Relaxed structures: P4/mbm RbAlF4(001) on Cmcm NaAlF4(010)

3 cells of RbAlF4(001) on 4 of NaAlF4(010), with [110] along [100]; the film is strained by +0.5% and −3.1% in the plane and +0.9% along its normal. The learned potential PET-MAD placed the film on the substrate, for up to three pairs of terminations. DFT then relaxed up to 6 Å on each side of the interface, with the rest of the substrate held and the rest of the film rigid, and the same atoms of each slab alone.

The interface (42 Al, 168 F, 24 Na and 18 Rb atoms), relaxed in r2SCAN+rVV10:
252
Lattice="-7.2127 0 0 -3.6063 -10.4296 0 0 0 53.76" pbc="T T F"
F -7.214 -10.393 6.976
F -3.608 -10.393 6.976
F -7.213 -7.847 6.986
F -3.607 -7.847 6.986
Na -9.018 -6.513 6.968
Na -5.412 -6.513 6.968
F -7.214 -5.179 6.976
F -3.608 -5.179 6.976
F -7.214 -2.632 6.986
F -3.607 -2.632 6.986
Na -5.412 -1.298 6.968
Na -1.806 -1.298 6.968
Al -7.213 -9.125 8.191
Al -3.607 -9.125 8.191
Al -7.213 -3.911 8.191
Al -3.607 -3.911 8.191
F -9.017 -9.128 8.286
F -5.41 -9.128 8.286
F -5.41 -3.913 8.286
F -1.804 -3.913 8.286
F -7.215 -7.828 9.498
F -3.609 -7.828 9.498
F -7.213 -5.219 9.489
F -3.607 -5.219 9.489
F -7.215 -2.613 9.498
F -3.609 -2.613 9.498
F -7.213 -0.004 9.489
F -3.607 -0.004 9.489
F -9.016 -6.518 10.7
F -5.409 -6.518 10.7
F -5.409 -1.303 10.7
F -1.803 -1.303 10.7
Al -7.212 -6.519 10.765
Al -3.606 -6.519 10.765
Al -7.212 -1.304 10.765
Al -3.606 -1.304 10.765
F -7.213 -7.764 12.028
F -3.606 -7.764 12.028
F -7.213 -5.274 12.028
F -3.606 -5.274 12.028
F -7.213 -2.549 12.028
F -3.606 -2.549 12.028
F -7.213 -0.059 12.028
F -3.606 -0.059 12.028
Na -9.016 -9.126 12.381
Na -5.41 -9.126 12.381
Na -5.41 -3.911 12.381
Na -1.803 -3.911 12.381
Na -7.213 -6.518 13.996
Na -3.606 -6.518 13.996
Na -7.213 -1.304 13.996
Na -3.606 -1.304 13.996
F -9.016 -10.371 14.349
F -5.41 -10.371 14.349
F -9.016 -7.881 14.349
F -5.41 -7.881 14.349
F -5.41 -5.156 14.349
F -1.803 -5.156 14.349
F -5.41 -2.666 14.349
F -1.803 -2.666 14.349
Al -9.016 -9.126 15.613
Al -5.41 -9.126 15.613
Al -5.41 -3.911 15.613
Al -1.803 -3.911 15.613
F -7.213 -9.126 15.677
F -3.606 -9.126 15.677
F -7.213 -3.911 15.677
F -3.606 -3.911 15.677
F -9.016 -7.822 16.88
F -5.41 -7.822 16.88
F -5.41 -5.215 16.88
F -1.803 -5.215 16.88
F -5.41 -2.607 16.88
F -1.803 -2.607 16.88
F -5.41 0 16.88
F -1.803 0 16.88
Al -9.016 -6.518 18.146
F -7.213 -6.518 18.083
Al -5.41 -6.518 18.146
F -3.606 -6.518 18.083
F -7.213 -1.304 18.083
Al -5.41 -1.304 18.146
F -3.606 -1.304 18.083
Al -1.803 -1.304 18.146
F -9.016 -7.764 19.41
F -5.41 -7.764 19.41
F -9.016 -5.274 19.41
F -5.41 -5.274 19.41
F -5.41 -2.549 19.41
F -1.803 -2.549 19.41
F -5.41 -0.059 19.41
F -1.803 -0.059 19.41
Na -7.213 -9.126 19.764
Na -3.606 -9.126 19.764
Na -7.213 -3.911 19.764
Na -3.606 -3.911 19.764
Na -9.016 -6.518 21.379
Na -5.41 -6.518 21.379
Na -5.41 -1.304 21.379
Na -1.803 -1.304 21.379
F -7.213 -10.371 21.732
F -3.606 -10.371 21.732
F -7.213 -7.881 21.732
F -3.606 -7.881 21.732
F -7.213 -5.156 21.732
F -3.606 -5.156 21.732
F -7.213 -2.666 21.732
F -3.606 -2.666 21.732
F -9.014 -9.201 23.011
Al -7.211 -9.127 22.994
Al -3.604 -9.124 22.99
Al -7.211 -3.91 22.995
Al -3.604 -3.913 22.991
F -1.801 -3.832 23.013
F -5.407 -9.054 23.111
F -5.407 -3.986 23.109
F -7.203 -2.59 24.248
F -10.803 -10.404 24.287
F -7.394 -7.84 24.286
F -3.42 -7.823 24.261
F -7.391 -5.198 24.285
F -3.422 -5.218 24.256
F -3.599 -2.631 24.287
F -3.606 -0.015 24.25
F -5.413 -6.522 25.135
F -5.399 -1.277 25.474
F -1.793 -1.328 25.46
Al -7.15 -6.519 25.589
Al -3.668 -6.518 25.553
Al -7.204 -1.298 25.575
Al -3.595 -1.308 25.575
F -9.015 -6.517 25.715
Na -9.04 -8.996 26.005
Na -1.823 -4.051 26.039
F -3.788 -7.808 26.722
F -3.791 -5.222 26.715
F -7.228 -2.604 26.738
F -3.615 -0.004 26.741
F -7.035 -7.8 26.767
F -7.029 -5.237 26.766
F -3.559 -2.558 26.808
F -7.176 -0.046 26.806
Na -5.456 -9.387 27.789
Na -5.447 -3.627 27.769
Rb -5.127 -6.486 28.868
Rb -8.77 -9.988 28.969
Rb -1.558 -2.943 28.976
F -6.538 -8.567 29.771
F -3.23 -8.101 29.772
F -3.235 -4.842 29.762
F -6.535 -4.382 29.759
F -6.691 -1.508 29.866
F -3.07 -0.979 29.867
F -7.045 -6.47 31.127
F -3.499 -9.964 31.389
F -8.526 -8.568 31.42
F -8.526 -4.37 31.406
F -3.495 -2.97 31.37
Al -6.722 -8.213 31.51
Al -3.137 -8.201 31.522
Al -6.722 -4.725 31.502
Al -3.137 -4.734 31.513
F -4.933 -7.821 31.62
F -4.933 -5.114 31.616
F -1.332 -1.639 31.628
Al -6.739 -1.279 31.608
Al -3.132 -1.225 31.607
F -4.937 -0.867 31.615
F -2.718 -6.467 31.674
F -6.345 -9.929 31.9
F -6.344 -3.007 31.883
F -6.864 -4.971 33.243
F -3.102 -8.323 33.285
F -6.861 -7.96 33.251
F -3.101 -4.603 33.275
F -3.186 -1.412 33.361
F -6.782 -1.103 33.364
Rb -8.587 -9.943 34.695
Rb -4.981 -9.944 34.695
Rb -8.587 -6.467 34.695
Rb -4.98 -6.467 34.695
Rb -4.981 -2.991 34.695
Rb -1.374 -2.99 34.695
F -6.782 -8.204 36.072
F -3.176 -8.204 36.072
F -6.782 -4.727 36.072
F -3.175 -4.727 36.072
F -6.782 -1.251 36.072
F -3.176 -1.251 36.072
F -6.365 -9.941 37.842
F -3.595 -9.944 37.84
F -8.587 -8.591 37.84
Al -6.782 -8.204 37.841
Al -3.176 -8.204 37.841
F -4.978 -7.817 37.842
F -7.201 -6.467 37.84
F -2.759 -6.464 37.842
F -4.98 -5.115 37.84
Al -6.783 -4.727 37.841
Al -3.176 -4.727 37.841
F -8.584 -4.341 37.842
F -6.365 -2.988 37.842
F -3.595 -2.99 37.84
F -1.374 -1.638 37.84
Al -6.782 -1.25 37.841
Al -3.176 -1.251 37.841
F -4.978 -0.864 37.842
F -6.783 -8.204 39.61
F -3.176 -8.205 39.61
F -6.782 -4.728 39.61
F -3.177 -4.727 39.61
F -6.783 -1.25 39.61
F -3.176 -1.252 39.61
Rb -8.587 -9.943 40.986
Rb -4.981 -9.944 40.986
Rb -8.587 -6.467 40.986
Rb -4.98 -6.467 40.986
Rb -4.981 -2.991 40.986
Rb -1.374 -2.99 40.986
F -6.782 -8.201 42.392
F -3.182 -8.205 42.392
F -6.788 -4.728 42.392
F -3.175 -4.724 42.392
F -3.182 -1.252 42.392
F -6.782 -1.248 42.392
F -8.587 -8.584 44.15
F -4.981 -5.107 44.15
F -1.375 -1.63 44.15
F -6.363 -9.944 44.164
F -3.6 -9.944 44.167
Al -6.784 -8.205 44.158
Al -3.178 -8.205 44.158
F -4.982 -7.83 44.162
F -7.206 -6.468 44.167
F -2.756 -6.467 44.164
Al -6.784 -4.729 44.158
Al -3.178 -4.729 44.158
F -8.588 -4.353 44.162
F -6.363 -2.991 44.164
F -3.6 -2.991 44.167
Al -6.784 -1.252 44.158
Al -3.178 -1.252 44.158
F -4.982 -0.876 44.162
F -6.79 -8.21 45.932
F -3.174 -8.206 45.933
F -6.78 -4.729 45.933
F -3.184 -4.734 45.932
F -6.79 -1.257 45.932
F -3.174 -1.253 45.933
Rb -4.981 -9.942 46.778
Rb -8.587 -6.465 46.778
Rb -4.981 -2.989 46.778

The strained slab of P4/mbm RbAlF4(001) alone (18 Al, 72 F and 18 Rb atoms), relaxed in r2SCAN+rVV10:
108
Lattice="-7.2127 0 0 -3.6063 -10.4296 0 0 0 32" pbc="T T F"
Rb -8.661 -9.944 7.076
Rb -5.056 -6.466 7.078
Rb -1.449 -2.988 7.076
F -6.701 -8.375 7.93
F -3.097 -8.04 7.929
F -3.098 -4.891 7.929
F -6.7 -4.557 7.929
F -6.703 -1.418 7.933
F -3.095 -1.083 7.933
F -3.505 -9.942 9.509
F -7.109 -6.465 9.5
F -3.504 -2.989 9.508
F -8.538 -8.594 9.689
Al -6.737 -8.211 9.688
Al -3.13 -8.197 9.688
F -4.932 -7.813 9.689
F -4.932 -5.117 9.691
Al -6.736 -4.72 9.688
Al -3.13 -4.734 9.688
F -8.538 -4.337 9.687
F -1.326 -1.642 9.694
Al -6.736 -1.258 9.691
Al -3.13 -1.243 9.691
F -4.932 -0.86 9.692
F -6.33 -9.942 9.901
F -2.722 -6.465 9.892
F -6.328 -2.989 9.9
F -6.777 -8.068 11.45
F -6.779 -4.862 11.449
F -3.168 -4.596 11.45
F -3.17 -8.333 11.451
F -3.171 -1.382 11.453
F -6.776 -1.118 11.453
Rb -8.579 -9.941 12.849
Rb -4.973 -9.942 12.849
Rb -8.579 -6.465 12.849
Rb -4.973 -6.465 12.849
Rb -4.973 -2.989 12.849
Rb -1.366 -2.988 12.849
F -6.774 -8.202 14.226
F -3.168 -8.202 14.225
F -6.774 -4.725 14.225
F -3.167 -4.726 14.226
F -6.774 -1.249 14.226
F -3.168 -1.249 14.225
F -6.357 -9.939 15.995
F -3.587 -9.942 15.994
F -8.579 -8.589 15.994
Al -6.774 -8.202 15.994
Al -3.169 -8.202 15.994
F -4.97 -7.815 15.995
F -7.193 -6.465 15.994
F -2.751 -6.462 15.995
F -4.972 -5.113 15.994
Al -6.775 -4.726 15.994
Al -3.168 -4.725 15.994
F -8.576 -4.339 15.995
F -6.357 -2.986 15.995
F -3.587 -2.989 15.994
F -1.366 -1.636 15.994
Al -6.774 -1.249 15.994
Al -3.168 -1.249 15.994
F -4.97 -0.862 15.995
F -6.775 -8.202 17.763
F -3.168 -8.203 17.763
F -6.774 -4.727 17.763
F -3.169 -4.725 17.763
F -6.775 -1.249 17.763
F -3.168 -1.25 17.763
Rb -8.579 -9.941 19.14
Rb -4.973 -9.942 19.14
Rb -8.579 -6.465 19.14
Rb -4.973 -6.465 19.14
Rb -4.973 -2.989 19.14
Rb -1.366 -2.988 19.14
F -6.774 -8.199 20.546
F -3.174 -8.203 20.546
F -6.78 -4.726 20.546
F -3.167 -4.723 20.546
F -6.774 -1.246 20.546
F -3.174 -1.25 20.546
F -6.355 -9.942 22.318
F -3.592 -9.942 22.321
F -8.58 -8.582 22.303
Al -6.776 -8.203 22.312
Al -3.17 -8.204 22.312
F -4.974 -7.828 22.315
F -7.198 -6.466 22.321
F -2.749 -6.465 22.318
F -4.973 -5.105 22.303
Al -6.776 -4.727 22.312
Al -3.17 -4.727 22.312
F -8.58 -4.351 22.315
F -6.355 -2.989 22.318
F -3.592 -2.989 22.321
F -1.367 -1.629 22.303
Al -6.776 -1.25 22.312
Al -3.17 -1.25 22.312
F -4.974 -0.875 22.315
F -6.782 -8.209 24.086
F -3.166 -8.204 24.087
F -6.772 -4.728 24.087
F -3.176 -4.732 24.086
F -6.782 -1.256 24.086
F -3.166 -1.251 24.087
Rb -4.973 -9.94 24.931
Rb -8.579 -6.463 24.931
Rb -4.973 -2.987 24.931
